Relaxed structures: amorphous SiO2/HfO2 with an oxide layer of 75% Al and 25% Mg

Each slab has the added oxide between SiO2 below and HfO2 above. Learned potentials melted, quenched and relaxed it. DFT then relaxed only its middle, for up to 12 steps.

A slab (Al6Hf24Mg2O107Si24), relaxed in r2SCAN:
163
Lattice="10.5 0 0 0 10.5 0 0 0 28" pbc="T T F"
O 7.371 4.934 5.131
O 4.651 5.591 5.103
O 2.756 3.813 5.339
O 6.246 7.569 5.318
O 1.428 1.684 5.378
O 9.384 2.866 5.373
O 9.777 0.232 5.643
Si 6.162 5.963 5.62
O 4.251 1.66 5.805
Si 10.389 1.69 5.947
Si 3.29 5.213 5.922
O 2.093 6.323 5.934
O 6.211 10.37 5.944
Si 2.782 2.344 6.027
O 6.855 2.518 5.983
Si 8.045 3.649 5.959
O 8.3 8.687 6.091
O 0.492 8.458 6.281
Si 6.706 8.83 6.264
Si 5.757 1.38 6.418
Si 9.676 9.382 6.526
Si 1.117 7.121 6.972
O 6.214 5.723 7.226
O 8.59 4.231 7.399
O 3.717 4.89 7.452
O 10.267 6.33 7.458
O 10.495 1.789 7.578
O 2.528 2.356 7.646
O 6.161 8.542 7.76
O 5.701 1.542 8.031
O 9.468 9.701 8.097
Si 9.78 4.975 8.225
O 2.06 7.514 8.244
O 0.676 4.146 8.263
Si 5.046 5.304 8.257
Si 1.121 2.605 8.42
O 3.879 9.211 8.745
Si 5.146 8.227 8.97
O 5.622 4.077 9.115
O 4.751 6.649 9.101
O 1.358 9.996 9.134
Si 2.396 8.754 9.223
Si 5.706 2.477 9.327
Si 10.245 9.946 9.515
O 9.232 5.254 9.708
O 1.37 2.31 9.984
O 9.622 0.885 10.076
O 7.119 2.154 10.072
O 4.365 2.142 10.172
O 5.62 8.467 10.506
O 10.194 8.79 10.612
O 7.609 10.083 10.65
O 2.578 8.107 10.705
Si 8.172 1.098 10.767
Si 9.298 5.069 11.336
Si 1.085 2.804 11.487
Si 6.453 9.39 11.508
O 0.04 3.998 11.594
Si 3.966 2.426 11.701
O 7.914 4.476 11.886
O 2.615 3.424 12.002
O 9.692 6.428 12.063
O 5.694 0.128 12.193
Al 10.268 8.046 12.18
O 3.398 1.033 12.31
O 8.153 1.705 12.273
O 0.671 1.562 12.438
O 5.245 3.085 12.424
Hf 3.09 7.614 12.482
Al 7.042 3.16 12.55
O 6.909 8.46 12.743
Si 4.429 0.168 13.223
O 1.309 7.795 13.179
O 9.378 9.074 13.259
O 3.935 9.126 13.386
O 3.02 5.857 13.579
Si 7.947 8.927 13.905
Al 2.643 4.035 14.044
Si 0.937 1.432 14.057
Mg 8.435 1.492 14.258
O 7.04 2.888 14.306
O 2.17 2.372 14.404
O 4.793 0.977 14.544
O 0.952 10.446 14.66
O 10.183 2.209 14.82
O 7.596 10.276 14.785
Al 5.43 2.565 14.945
O 1.104 4.668 14.962
O 4.12 3.808 15.067
Hf 1.709 6.634 15.079
O 7.777 7.878 15.122
O 0.016 7.536 15.693
O 2.602 8.274 16.02
Al 0.385 3.369 16.063
Al 8.884 6.931 16.061
O 8.728 5.246 16.181
Hf 0.774 9.472 16.425
O 5.886 2.803 16.691
O 2.641 5.772 16.729
Hf 7.455 9.458 16.788
O 5.71 0.124 16.911
O 9.405 10.407 16.883
O 2.379 0.117 17.001
O 5.699 5.297 16.953
Hf 3.939 4.199 17.097
O 5.843 8.172 17.096
O 1.824 3.039 17.158
O 9.514 2.99 17.216
Hf 4.073 9.36 17.22
Hf 7.519 4.177 17.314
O 8.459 7.816 17.554
O 0.876 8.315 18.202
Hf 9.182 1.369 18.375
Hf 2.351 1.535 18.409
Hf 5.779 1.521 18.378
Hf 5.653 6.659 18.411
O 4.069 2.718 18.479
Hf 2.175 6.791 18.459
O 3.892 7.981 18.613
O 7.519 0.073 18.747
O 7.488 2.625 18.675
Mg 9.784 7.242 18.794
O 4.057 0.208 18.887
O 0.531 0.735 18.897
O 3.993 5.443 18.889
O 7.377 5.482 18.863
O 0.574 5.689 18.936
O 5.771 1.439 20.548
O 9.28 1.442 20.546
O 9.277 6.693 20.548
O 2.276 1.441 20.554
O 2.277 6.689 20.55
O 5.774 6.69 20.55
O 2.275 4.167 20.744
O 5.772 4.168 20.739
O 9.274 4.17 20.741
O 2.277 9.416 20.742
O 5.773 9.418 20.746
O 9.276 9.422 20.742
Hf 0.528 0.038 21.035
Hf 4.024 0.036 21.039
Hf 7.524 0.035 21.033
Hf 0.524 5.287 21.034
Hf 4.023 5.288 21.035
Hf 7.523 5.287 21.034
Hf 2.274 2.703 22.136
Hf 5.772 2.702 22.129
Hf 9.274 2.701 22.129
Hf 2.275 7.952 22.133
Hf 5.774 7.951 22.134
Hf 9.276 7.954 22.13
O 0.525 1.412 22.506
O 4.026 1.413 22.508
O 7.525 1.412 22.499
O 0.525 6.664 22.502
O 4.024 6.662 22.506
O 7.526 6.663 22.502
O 0.522 3.853 22.559
O 4.024 3.854 22.561
O 7.521 3.852 22.555
O 0.525 9.105 22.56
O 4.023 9.104 22.566
O 7.525 9.103 22.559

A slab (Al6Hf24Mg2O107Si24), relaxed in r2SCAN:
163
Lattice="10.5 0 0 0 10.5 0 0 0 29" pbc="T T F"
O 0.847 8.879 5.48
O 0.932 1.259 5.696
O 0.265 6.257 5.807
O 2.784 7.264 5.822
Si 1.23 7.497 6.25
Si 0.783 10.255 6.331
O 1.045 3.868 6.401
O 5.348 8.243 6.432
O 8.918 4.305 6.469
O 4.71 5.647 6.56
Si 10.377 4.962 6.714
Si 4.135 7.156 6.679
Si 1.398 2.364 6.825
O 9.794 10.191 6.927
O 8.168 1.87 7.051
O 2.973 2.084 7.126
O 4.761 0.127 7.216
O 6.418 3.913 7.247
O 2.071 10.156 7.349
Si 7.937 3.423 7.424
O 7.31 9.97 7.432
Si 5.804 9.42 7.5
Si 8.584 0.428 7.674
Si 3.33 0.616 7.756
Si 5.347 4.935 7.876
O 1.03 7.616 7.88
O 0.608 2.029 8.206
O 3.703 7.353 8.238
O 10.328 5.417 8.276
O 4.253 4.157 8.785
O 5.888 6.121 8.898
O 8.192 3.64 8.997
Si 0.256 6.779 9.045
O 5.713 8.797 9.004
O 9.165 0.664 9.196
Si 4.938 7.411 9.294
O 3.46 0.611 9.363
Si 0.021 1.461 9.615
O 9.321 7.442 9.556
Si 4.407 3.605 10.322
O 1.06 6.409 10.418
O 1.199 0.79 10.462
O 5.525 2.428 10.547
Si 8.767 3.645 10.474
Si 2.771 1.225 10.677
O 10.06 2.647 10.659
O 2.98 2.881 10.675
O 9.41 5.016 10.929
O 4.662 7.325 10.873
Si 8.484 7.539 10.988
O 7.937 9.036 11.133
O 7.181 6.544 11.243
O 4.938 4.826 11.265
O 7.744 3.194 11.611
Si 0.063 5.922 11.639
Si 5.625 6.261 11.67
Si 6.45 2.245 11.885
O 3.374 0.623 12.008
O 6.893 0.726 12.137
O 9.65 7.181 12.114
Si 7.978 10.016 12.44
O 9.469 0.073 12.592
Mg 0.003 3.118 12.818
O 0.722 4.983 12.759
O 5.702 2.973 13.133
O 5.476 6.457 13.276
O 1.241 1.709 13.44
Al 2.726 0.784 13.592
O 7.572 9.1 13.716
Al 10.264 0.811 13.935
O 9.287 2.284 14.177
O 3.564 4.3 14.152
Si 4.697 3.11 14.384
Al 4.24 5.968 14.447
Mg 1.507 5.25 14.511
O 2.417 9.901 14.527
O 4.16 1.518 14.558
O 2.687 6.783 14.612
O 5.112 9.407 14.778
Hf 6.715 7.928 15.041
O 6.795 1.167 15.055
O 8.066 6.371 15.053
Si 5.394 0.425 15.3
O 10.34 0.053 15.446
Al 8.174 2.151 15.53
O 10.394 4.767 15.541
O 5.019 6.916 15.739
Hf 3.018 8.508 15.656
O 5.331 3.577 15.766
Si 8.828 5.204 15.831
O 8.078 3.816 16.109
O 1.226 8.487 16.616
O 5.073 0.324 16.824
O 6.809 8.326 17.026
O 8.769 1.516 17.17
Hf 10.484 0.109 17.315
O 9.1 5.786 17.416
O 0.831 2.06 17.538
O 3.796 5.547 17.507
O 3.726 8.599 17.611
O 9.356 8.941 17.627
Hf 4.929 3.839 17.719
O 1.142 5.555 17.657
O 3.698 2.16 17.813
Hf 0.044 3.872 17.791
Hf 5.21 7.157 17.875
Hf 0.197 7.364 17.863
O 6.341 5.28 18.022
Al 5.147 0.905 18.407
O 6.179 2.451 18.548
O 1.594 10.373 18.717
O 6.693 0.106 19.03
Hf 7.99 1.772 19.021
Hf 7.864 8.989 18.968
Hf 2.294 1.81 19.07
Hf 2.611 5.575 19.134
Hf 7.904 5.713 19.125
O 1.617 7.551 19.213
Al 2.799 9.012 19.189
O 1.382 3.738 19.305
O 9.013 3.739 19.259
O 6.721 7.364 19.368
O 3.947 0.206 19.549
O 9.262 0.243 19.499
O 9.296 7.219 19.53
O 4.02 4.008 19.592
O 4.055 7.159 19.6
O 2.826 2.01 21.177
O 8.073 2.008 21.173
O 2.821 5.502 21.179
O 8.071 5.502 21.18
O 2.825 9.001 21.18
O 8.073 8.999 21.178
O 0.099 2.005 21.373
O 5.35 2.003 21.369
O 0.096 5.504 21.382
O 5.348 5.503 21.376
O 0.099 9.001 21.376
O 5.349 9.002 21.373
Hf 4.237 0.254 21.662
Hf 9.487 0.253 21.66
Hf 4.233 3.753 21.661
Hf 9.484 3.753 21.666
Hf 4.234 7.251 21.663
Hf 9.484 7.253 21.669
Hf 1.571 2.004 22.761
Hf 6.821 2.004 22.757
Hf 1.57 5.502 22.765
Hf 6.819 5.502 22.764
Hf 1.57 9.002 22.764
Hf 6.819 9.001 22.761
O 2.864 0.255 23.132
O 8.113 0.256 23.127
O 2.862 3.753 23.135
O 8.113 3.752 23.137
O 2.861 7.252 23.134
O 8.111 7.253 23.139
O 0.424 0.254 23.187
O 5.674 0.255 23.186
O 0.421 3.751 23.192
O 5.671 3.752 23.186
O 0.421 7.255 23.196
O 5.671 7.253 23.189
